Relaxed crystal structures

LiInO2 (Fd-3m), relaxed in r2SCAN:
{"group": "Fd-3m", "origin": 2, "cell": {"a": 8.901}, "sites": [["Li", "16c", 0, 0, 0], ["In", "16d", 0.5, 0.5, 0.5], ["O", "32e", 0.2543, 0.2543, 0.2543]]}

NaGaO2 (Fd-3m), relaxed in r2SCAN:
{"group": "Fd-3m", "origin": 2, "cell": {"a": 8.618}, "sites": [["Na", "16c", 0, 0, 0], ["Ga", "16d", 0.5, 0.5, 0.5], ["O", "32e", 0.2649, 0.2649, 0.2649]]}
